Relaxed structures: In0.625Al0.1875Ga0.1875As/In0.25Al0.75As on InP(001)

Each layer is strained to the substrate's lattice, and an alloy is one quasirandom cell.

A superlattice of the two layers (Al22As48Ga4In22), relaxed in r2SCAN:
96
Lattice="8.3226 0 0 0 8.3226 0 0 0 34.8055" pbc="T T T"
Ga 4.217 4.178 0.799
In 8.272 4.174 0.802
Al 4.211 8.311 0.77
In 8.269 8.312 0.796
As 2.196 0.015 2.155
As 2.192 4.15 2.171
As 6.132 4.258 2.326
As 6.116 8.224 2.308
In 2.159 6.247 3.725
In 2.177 2.08 3.769
In 6.175 2.077 3.771
Al 6.169 6.245 3.766
As 8.235 6.245 5.084
As 0.006 2.08 5.217
As 4.254 6.25 5.324
As 4.189 2.081 5.46
Ga 4.195 4.205 6.743
In 8.291 4.205 6.72
Al 4.189 8.289 6.744
In 8.287 8.281 6.724
As 2.184 4.176 8.131
As 2.183 8.313 8.126
As 6.138 4.26 8.241
As 6.13 8.224 8.237
In 2.168 2.08 9.702
In 6.176 2.078 9.702
In 2.149 6.247 9.702
Ga 6.166 6.244 9.701
As 8.222 6.245 11.039
As 0.002 2.079 11.157
As 4.255 6.258 11.274
As 4.183 2.074 11.394
Ga 4.195 4.202 12.669
In 8.287 4.202 12.658
Al 4.194 8.292 12.71
In 8.286 8.283 12.671
As 2.185 4.188 14.061
As 2.172 8.298 14.096
As 6.133 4.265 14.164
As 6.145 8.217 14.201
In 2.146 2.098 15.634
In 6.192 2.096 15.627
Al 6.19 6.223 15.647
In 2.138 6.226 15.684
As 8.206 6.132 17.049
As 8.317 2.183 17.119
As 4.289 6.24 17.217
As 4.183 2.078 17.288
Al 8.268 4.172 18.539
In 8.262 8.303 18.534
Al 4.209 4.172 18.588
Al 4.217 8.307 18.592
As 2.064 4.181 19.815
As 2.163 8.303 19.902
As 6.251 4.153 20.024
As 6.155 0.007 20.112
In 2.086 2.101 21.412
In 2.087 6.219 21.444
Al 6.233 6.226 21.419
Al 6.232 2.095 21.454
As 4.248 2.089 22.918
As 8.233 2.08 22.903
As 4.276 6.23 22.894
As 8.207 6.24 22.88
Al 4.201 4.173 24.24
Al 8.274 4.174 24.239
Al 4.204 8.306 24.245
Al 8.277 8.307 24.242
As 2.085 4.258 25.511
As 2.077 8.224 25.535
As 6.228 4.159 25.643
As 6.242 0 25.666
In 2.095 2.092 27.001
Al 6.228 2.094 27.006
Al 2.091 6.226 26.992
Al 6.23 6.227 27.005
As 8.312 6.145 28.333
As 8.212 2.175 28.421
As 4.171 6.241 28.392
As 4.272 2.078 28.479
Al 4.201 4.176 29.79
Al 8.27 4.179 29.824
Al 4.206 8.305 29.796
In 8.262 8.301 29.839
As 2.091 4.152 31.062
As 2.193 0.01 31.159
As 6.214 4.181 31.258
As 6.108 8.309 31.357
In 2.139 2.109 32.698
Al 6.187 2.105 32.666
In 2.137 6.216 32.661
Al 6.186 6.222 32.685
As 8.208 2.084 34.042
As 8.23 6.24 34.02
As 4.287 2.1 34.237
As 4.258 6.227 34.214
